Relaxed surfaces of In2C3N6 (R-3c)

Miller indices refer to the conventional cell with roughly a = 6.2 Å, c = 29.1 Å. A slab's termination, or an adsorbate's site, needn't be the most stable one. Unless it was free, the lattice is the bulk crystal's, which may come from another functional.

A (01-12) slab (18 C, 12 In and 36 N atoms), relaxed in r2SCAN:
66
Lattice="6.0943 0 0 0 10.2603 0 0 0 28.3218" pbc="T T F"
N 2.493 1.106 7.304
N 0.555 6.236 7.304
C 2.153 2.154 7.791
C 0.894 7.284 7.791
N 1.871 3.265 8.286
N 1.176 8.395 8.286
In 0.119 4.522 8.491
In 2.928 9.652 8.491
N 4.857 0.482 9.131
C 4.922 1.696 9.135
N 4.285 5.612 9.131
C 4.219 6.826 9.135
N 4.891 2.922 9.153
N 4.25 8.053 9.153
In 3.087 3.981 10.039
In 6.055 9.111 10.039
N 1.82 0.035 10.284
N 1.227 5.166 10.284
C 2.108 1.109 10.788
C 0.939 6.239 10.788
N 2.44 2.185 11.254
N 0.607 7.315 11.254
N 3.754 4.446 12.113
N 5.387 9.577 12.113
C 5.132 0.383 12.65
C 4.009 5.513 12.65
N 4.901 1.432 13.233
N 4.241 6.562 13.233
In 3.055 2.653 13.322
In 6.087 7.783 13.322
N 1.235 3.764 14.061
N 1.812 8.894 14.061
C 1.207 4.98 14.161
C 1.84 10.11 14.161
N 1.812 1.067 14.261
N 1.235 6.197 14.261
In 6.087 2.178 15
In 3.055 7.308 15
N 4.241 3.399 15.089
N 4.901 8.529 15.089
C 4.009 4.448 15.672
C 5.132 9.578 15.672
N 5.387 0.384 16.208
N 3.754 5.514 16.208
N 0.607 2.645 17.068
N 2.44 7.776 17.068
C 0.939 3.722 17.534
C 2.108 8.852 17.534
N 1.227 4.795 18.038
N 1.82 9.925 18.038
In 6.055 0.849 18.283
In 3.087 5.979 18.283
N 4.25 1.908 19.169
C 4.219 3.134 19.187
N 4.285 4.349 19.191
N 4.891 7.038 19.169
C 4.922 8.264 19.187
N 4.857 9.479 19.191
In 2.928 0.308 19.831
In 0.119 5.438 19.831
N 1.176 1.565 20.036
N 1.871 6.696 20.036
C 0.894 2.676 20.531
C 2.153 7.807 20.531
N 0.555 3.724 21.017
N 2.493 8.855 21.017

A (11-20) slab (24 C, 16 In and 48 N atoms), relaxed in r2SCAN:
88
Lattice="10.2603 0 0 -3.6199 9.9156 0 0 0 25.94" pbc="T T F"
N 0.444 2.319 7.206
N 2.876 2.639 7.206
C 1.66 2.479 7.263
N 1.526 6.711 7.261
N -1.826 8.162 7.261
C 0.559 6.074 7.592
C -0.859 8.8 7.592
N -0.471 5.451 7.919
N 0.172 9.422 7.919
In 4.199 1.583 8.389
In -0.879 3.375 8.389
In -2.311 6.513 8.501
In 2.011 8.36 8.501
N 6.237 0.557 8.629
N 7.343 4.401 8.629
C 7.286 1.052 9.066
C 6.295 3.906 9.066
N 8.303 1.584 9.464
N 5.277 3.374 9.464
C 4.98 7.437 9.541
N 6.204 7.409 9.593
N 3.757 7.464 9.593
N 3.254 1.556 10.374
N 0.066 3.402 10.374
N -1.357 7.259 10.385
C -0.15 7.437 10.412
N 1.057 7.614 10.385
C 2.198 0.985 10.601
C 1.122 3.973 10.601
N 1.129 0.444 10.834
N 2.191 4.514 10.834
In 9.529 1.619 11.419
In 4.051 3.338 11.419
In 2.677 6.582 11.44
In -2.976 8.291 11.44
N 4.502 5.407 12.007
N 5.459 9.466 12.007
C 5.563 5.926 12.328
C 4.397 8.948 12.328
N 5.575 2.355 12.648
C 6.79 2.479 12.614
N 8.006 2.603 12.648
N 6.602 6.489 12.616
N 3.358 8.385 12.616
N 0.445 2.355 13.292
C 1.66 2.479 13.326
N 2.876 2.603 13.292
N 1.472 6.489 13.324
N -1.772 8.385 13.324
C 0.433 5.926 13.612
C -0.733 8.948 13.612
N -0.628 5.407 13.933
N 0.329 9.466 13.933
In 4.399 1.619 14.521
In -1.079 3.338 14.521
In 7.807 6.582 14.5
In 2.154 8.291 14.5
N 6.259 0.444 15.106
N 7.321 4.514 15.106
C 7.328 0.985 15.339
C 6.252 3.973 15.339
C 4.98 7.437 15.528
N 8.384 1.556 15.566
N 5.197 3.402 15.566
N 3.773 7.259 15.555
N 6.187 7.614 15.555
N 1.074 7.409 16.347
N -1.373 7.464 16.347
C -0.15 7.437 16.399
N 3.173 1.584 16.476
N 0.147 3.374 16.476
C 2.156 1.052 16.874
C 1.165 3.906 16.874
N 1.107 0.557 17.311
N 2.213 4.401 17.311
In 2.819 6.513 17.439
In 7.141 8.36 17.439
In 9.33 1.583 17.551
In 4.251 3.375 17.551
N 4.659 5.451 18.021
N 5.302 9.422 18.021
C 5.689 6.074 18.348
C 4.271 8.8 18.348
N 5.574 2.319 18.734
C 6.79 2.479 18.677
N 8.006 2.639 18.734
N 6.656 6.711 18.679
N 3.304 8.162 18.679

A (10-11) slab (12 C, 8 In and 24 N atoms), relaxed in r2SCAN:
44
Lattice="6.0943 0 0 -3.0472 9.7973 0 0 0 24.3312" pbc="T T F"
N -1.556 5.312 6.977
C -1.976 6.441 7.252
N 3.635 7.546 7.368
N 1.15 2.691 7.464
In -0.148 4.241 7.943
C 1.395 1.702 8.116
N 1.625 0.641 8.72
In 3.069 8.924 8.812
C 0.913 6.794 9.344
N 1.119 7.995 9.317
N 0.705 5.591 9.421
N 4.812 0.815 9.647
C 5.053 2.011 9.764
N -0.808 3.206 9.824
In -0.07 9.633 10.349
N -1.841 8.279 10.519
C -1.828 7.139 10.951
In 0.005 4.647 11.352
N -1.799 5.998 11.38
C 2.111 2.384 11.883
N 1.848 3.58 11.861
N 2.407 1.205 11.963
C 0.936 7.414 12.448
N 0.641 8.593 12.368
N 1.2 6.218 12.47
N 4.846 3.799 12.951
In 3.043 5.15 12.979
C 4.875 2.659 13.38
N 4.888 1.518 13.813
In 3.117 0.164 13.982
N 3.855 6.591 14.507
C -2.006 7.786 14.567
N -1.765 8.982 14.684
N 2.343 4.206 14.91
N 1.928 1.802 15.014
C 2.134 3.003 14.987
In -0.021 0.873 15.519
N 1.422 9.157 15.611
C 1.652 8.096 16.215
In 3.195 5.557 16.388
N 1.897 7.107 16.868
N -0.588 2.251 16.963
C 5.023 3.356 17.079
N 4.603 4.485 17.354

A (02-21) slab (24 C, 16 In and 48 N atoms), relaxed in r2SCAN:
88
Lattice="6.0943 0 0 -3.0472 19.3563 0 0 0 24.5783" pbc="T T F"
N 1.848 8.768 7.149
N -1.777 11.506 7.141
N 5.62 1.722 7.32
C 5.322 2.87 7.445
C 1.745 7.61 7.437
N 5.115 4.111 7.569
N 1.614 6.387 7.683
In 3.32 5.14 7.838
C -1.28 12.385 7.88
In 3.046 10.239 8.047
N -0.733 13.258 8.487
N 0.578 16.154 8.721
N 1.965 3.877 8.844
In 5.979 0.322 8.948
N 4.581 6.548 8.884
C 0.902 17.291 8.854
N 1.156 18.517 8.989
C 1.911 2.671 9.065
In 0.242 5.248 9.139
N 1.798 1.491 9.284
C 4.237 7.67 9.252
N 3.874 8.783 9.56
N 2.258 11.093 9.866
In -0.136 14.58 9.992
N -1.856 18.288 9.993
C 2.002 12.27 10.116
C -1.954 17.093 10.267
N 4.851 1.509 10.423
N 1.755 13.417 10.425
N -1.963 15.911 10.545
In 3.03 0.164 10.57
C 5.165 2.674 10.601
N -0.577 3.837 10.746
N 0.869 6.179 11.006
C 1.055 7.356 11.265
In 3.062 9.709 11.468
N 1.222 8.526 11.574
N -1.323 13.405 11.556
C -1.273 12.202 11.718
N 1.043 15.749 11.771
N -1.26 10.983 11.873
In 2.925 14.638 11.911
C 0.853 16.93 11.988
N 0.627 18.124 12.171
N 2.42 1.233 12.408
C 2.194 2.427 12.59
In 0.123 4.718 12.667
N 4.307 8.373 12.705
N 2.004 3.608 12.807
C 4.32 7.155 12.861
N 4.37 5.951 13.022
N 1.825 10.831 13.004
In -0.014 9.647 13.11
C 1.992 12 13.313
N 2.178 13.177 13.573
N 3.624 15.519 13.833
N 5.01 3.445 14.033
C -2.118 16.682 13.977
In 0.017 19.193 14.008
N 1.292 5.94 14.153
N -1.804 17.847 14.155
C 5.001 2.263 14.311
C 1.045 7.087 14.462
N 4.903 1.068 14.585
In 3.184 4.776 14.586
N 0.789 8.264 14.712
N -0.827 10.574 15.018
C -1.19 11.687 15.326
N 1.249 17.865 15.295
In 2.805 14.109 15.439
C 1.137 16.685 15.513
N 1.891 0.84 15.589
In -2.932 19.035 15.63
C 2.145 2.065 15.724
N -1.534 12.808 15.694
N 1.082 15.479 15.734
N 2.469 3.202 15.857
N 3.781 6.099 16.091
In 0.002 9.117 16.531
C 4.327 6.972 16.699
In -0.273 14.216 16.74
N 1.433 12.969 16.895
N -2.068 15.245 17.009
C 1.302 11.747 17.141
C -2.275 16.486 17.133
N -2.573 17.634 17.258
N 4.825 7.851 17.437
N 1.199 10.589 17.429
